Relaxed structures from a DFT study of these cases:
- Sb in place of one Al atom in the top plane of the Al-terminated θ-CuAl2(001) surface
- Sb in place of one Al atom 2.3 Å below the Al-terminated θ-CuAl2(001) surface
- Sb in place of one Al atom 4.7 Å below the Al-terminated θ-CuAl2(001) surface

They can include metastable forms, forms that only their symmetry keeps from distorting, and reference structures, such as a clean host or a free molecule. Many lattices were held, and may come from another functional. Learned potentials proposed many of the starting structures, and made any amorphous part.

A slab (47 Al, 20 Cu and 1 Sb atoms), relaxed in rev-vdW-DF2 with the first 24 atoms held:
68
Lattice="8.5418 0 0 0 8.5418 0 0 0 25.7" pbc="T T F"
Al 2.135 0.783 5.5
Al 5.054 2.135 5.5
Al 7.758 2.135 5.5
Al 2.135 3.488 5.5
Al 6.406 5.054 5.5
Al 0.783 6.406 5.5
Al 3.488 6.406 5.5
Al 6.406 7.758 5.5
Cu 0 0 6.717
Cu 4.271 0 6.717
Cu 0 4.271 6.717
Cu 4.271 4.271 6.717
Al 6.406 0.783 7.934
Al 0.783 2.135 7.934
Al 3.488 2.135 7.934
Al 6.406 3.488 7.934
Al 2.135 5.054 7.934
Al 5.054 6.406 7.934
Al 7.758 6.406 7.934
Al 2.135 7.758 7.934
Cu 0 0 9.15
Cu 4.271 0 9.15
Cu 0 4.271 9.15
Cu 4.271 4.271 9.15
Al 3.493 6.406 10.35
Al 2.131 0.773 10.367
Al 5.037 2.135 10.385
Al 7.76 2.135 10.354
Al 2.13 3.495 10.365
Al 6.399 5.044 10.359
Al 0.772 6.406 10.37
Al 6.399 7.769 10.36
Cu 8.534 0.005 11.549
Cu 8.534 4.264 11.548
Cu 4.255 4.27 11.579
Cu 4.256 8.54 11.58
Al 6.393 0.775 12.744
Al 0.784 2.133 12.731
Al 6.393 3.492 12.741
Al 2.121 5.053 12.745
Al 7.739 6.405 12.729
Al 2.121 7.759 12.747
Al 3.487 2.134 12.791
Al 5.039 6.405 12.755
Cu 8.534 0.004 13.963
Cu 4.247 4.289 14.021
Cu 8.533 4.261 13.96
Cu 4.247 8.519 14.023
Al 7.705 2.132 15.113
Al 6.382 5.064 15.113
Al 0.774 6.402 15.127
Al 6.382 7.746 15.116
Al 2.104 0.778 15.175
Al 5.009 2.132 15.198
Al 2.103 3.484 15.165
Al 3.513 6.403 15.273
Cu 8.465 4.28 16.434
Cu 8.468 8.528 16.439
Cu 4.225 4.275 16.527
Cu 4.223 8.532 16.531
Al 7.504 6.404 17.318
Al 6.383 0.832 17.437
Al 6.382 3.437 17.435
Al 0.698 2.135 17.457
Al 3.334 2.135 17.458
Al 2.003 5.068 17.459
Al 2.001 7.711 17.453
Sb 4.777 6.404 18.105

A slab (47 Al, 20 Cu and 1 Sb atoms), relaxed in rev-vdW-DF2 with the first 24 atoms held:
68
Lattice="8.5418 0 0 0 8.5418 0 0 0 25.7" pbc="T T F"
Al 2.135 0.783 5.5
Al 5.054 2.135 5.5
Al 7.758 2.135 5.5
Al 2.135 3.488 5.5
Al 6.406 5.054 5.5
Al 0.783 6.406 5.5
Al 3.488 6.406 5.5
Al 6.406 7.758 5.5
Cu 0 0 6.717
Cu 4.271 0 6.717
Cu 0 4.271 6.717
Cu 4.271 4.271 6.717
Al 6.406 0.783 7.934
Al 0.783 2.135 7.934
Al 3.488 2.135 7.934
Al 6.406 3.488 7.934
Al 2.135 5.054 7.934
Al 5.054 6.406 7.934
Al 7.758 6.406 7.934
Al 2.135 7.758 7.934
Cu 0 0 9.15
Cu 4.271 0 9.15
Cu 0 4.271 9.15
Cu 4.271 4.271 9.15
Al 6.397 5.048 10.339
Al 2.133 0.763 10.363
Al 5.025 2.132 10.373
Al 7.75 2.133 10.355
Al 2.131 3.485 10.354
Al 0.778 6.409 10.363
Al 3.502 6.406 10.352
Al 6.401 7.771 10.36
Cu 8.529 4.272 11.531
Cu 8.534 0.002 11.57
Cu 4.258 4.268 11.565
Cu 4.261 8.539 11.584
Al 6.403 0.757 12.805
Al 0.775 2.136 12.759
Al 3.492 2.127 12.791
Al 6.389 3.481 12.756
Al 2.122 5.057 12.756
Al 5.008 6.395 12.797
Al 7.725 6.408 12.762
Al 2.124 7.764 12.801
Cu 8.502 4.271 13.921
Cu 4.267 4.247 13.999
Cu 0.004 8.525 14.01
Cu 4.258 8.518 14.025
Al 7.789 2.119 15.127
Al 2.098 3.484 15.103
Al 0.797 6.361 15.102
Al 2.131 0.782 15.247
Al 5.065 2.099 15.186
Al 6.388 5.071 15.179
Al 6.429 7.748 15.203
Al 3.544 6.349 15.26
Cu 8.495 4.265 16.395
Cu 4.287 8.532 16.439
Cu 4.287 4.191 16.46
Cu 0.077 8.486 16.518
Al 6.431 3.283 17.403
Al 0.718 2.171 17.494
Al 2.09 4.888 17.495
Al 2.192 7.528 17.539
Al 6.508 0.627 17.631
Al 7.892 6.36 17.57
Al 3.389 2.266 17.666
Sb 4.226 0.129 19.113

A slab (47 Al, 20 Cu and 1 Sb atoms), relaxed in rev-vdW-DF2 with the first 24 atoms held:
68
Lattice="8.5418 0 0 0 8.5418 0 0 0 25.7" pbc="T T F"
Al 2.135 0.783 5.5
Al 5.054 2.135 5.5
Al 7.758 2.135 5.5
Al 2.135 3.488 5.5
Al 6.406 5.054 5.5
Al 0.783 6.406 5.5
Al 3.488 6.406 5.5
Al 6.406 7.758 5.5
Cu 0 0 6.717
Cu 4.271 0 6.717
Cu 0 4.271 6.717
Cu 4.271 4.271 6.717
Al 6.406 0.783 7.934
Al 0.783 2.135 7.934
Al 3.488 2.135 7.934
Al 6.406 3.488 7.934
Al 2.135 5.054 7.934
Al 5.054 6.406 7.934
Al 7.758 6.406 7.934
Al 2.135 7.758 7.934
Cu 0 0 9.15
Cu 4.271 0 9.15
Cu 0 4.271 9.15
Cu 4.271 4.271 9.15
Al 3.48 6.406 10.345
Al 2.121 0.778 10.357
Al 5.053 2.135 10.367
Al 7.764 2.135 10.383
Al 2.121 3.492 10.356
Al 6.404 5.042 10.361
Al 0.77 6.405 10.377
Al 6.404 7.768 10.36
Cu 4.267 0.008 11.56
Cu 4.267 4.26 11.561
Cu 8.525 4.272 11.592
Cu 8.525 8.538 11.591
Al 3.454 2.134 12.741
Al 2.124 5.04 12.707
Al 5.002 6.404 12.731
Al 7.684 6.404 12.715
Al 2.123 7.768 12.705
Al 6.384 0.784 12.774
Al 0.755 2.134 12.789
Al 6.383 3.487 12.777
Cu 4.224 0.006 13.982
Cu 8.487 0.047 14.049
Cu 4.224 4.261 13.985
Cu 8.488 4.217 14.053
Al 2.124 0.803 15.204
Al 5.026 2.132 15.159
Al 2.125 3.458 15.206
Al 6.335 5.035 15.216
Al 3.629 6.404 15.183
Al 6.335 7.766 15.208
Al 7.734 2.132 15.289
Sb 0.861 6.402 15.289
Cu 4.208 4.277 16.493
Cu 4.209 8.528 16.487
Cu 8.489 0.016 16.673
Cu 8.485 4.245 16.682
Al 6.302 0.806 17.513
Al 0.942 2.131 17.513
Al 3.573 2.131 17.546
Al 6.299 3.437 17.513
Al 7.445 6.402 17.561
Al 2.146 4.981 17.694
Al 4.777 6.405 17.671
Al 2.15 7.83 17.691

A slab (47 Al, 20 Cu and 1 Sb atoms), relaxed in rev-vdW-DF2 with the first 24 atoms held:
68
Lattice="8.5418 0 0 0 8.5418 0 0 0 25.7" pbc="T T F"
Al 2.135 0.783 5.5
Al 5.054 2.135 5.5
Al 7.758 2.135 5.5
Al 2.135 3.488 5.5
Al 6.406 5.054 5.5
Al 0.783 6.406 5.5
Al 3.488 6.406 5.5
Al 6.406 7.758 5.5
Cu 0 0 6.717
Cu 4.271 0 6.717
Cu 0 4.271 6.717
Cu 4.271 4.271 6.717
Al 6.406 0.783 7.934
Al 0.783 2.135 7.934
Al 3.488 2.135 7.934
Al 6.406 3.488 7.934
Al 2.135 5.054 7.934
Al 5.054 6.406 7.934
Al 7.758 6.406 7.934
Al 2.135 7.758 7.934
Cu 0 0 9.15
Cu 4.271 0 9.15
Cu 0 4.271 9.15
Cu 4.271 4.271 9.15
Al 6.397 5.014 10.31
Al 0.847 6.406 10.317
Al 6.397 7.796 10.308
Al 2.157 0.777 10.383
Al 5.049 2.135 10.378
Al 7.769 2.135 10.373
Al 2.156 3.495 10.383
Al 3.542 6.406 10.371
Cu 0.037 0.048 11.583
Cu 4.305 0.008 11.594
Cu 0.036 4.223 11.583
Cu 4.304 4.261 11.594
Al 6.413 0.816 12.807
Al 0.823 2.135 12.801
Al 3.528 2.134 12.808
Al 6.413 3.455 12.807
Al 2.185 5.032 12.809
Al 4.884 6.406 12.811
Sb 7.646 6.407 12.805
Al 2.185 7.781 12.809
Cu 0.05 0.048 14.072
Cu 4.321 0.001 14.064
Cu 0.05 4.222 14.071
Cu 4.321 4.269 14.063
Al 2.191 0.78 15.25
Al 2.19 3.488 15.248
Al 5.079 2.135 15.256
Al 7.781 2.135 15.271
Al 6.427 5.019 15.32
Al 0.866 6.405 15.285
Al 3.565 6.406 15.292
Al 6.428 7.795 15.322
Cu 4.312 0.005 16.596
Cu 0.047 4.276 16.573
Cu 4.31 4.263 16.593
Cu 0.046 8.534 16.575
Al 0.87 2.135 17.521
Al 3.491 2.134 17.547
Al 7.766 6.404 17.536
Al 6.456 0.831 17.563
Al 6.454 3.452 17.566
Al 2.183 5.081 17.553
Al 5.133 6.404 17.581
Al 2.184 7.723 17.551
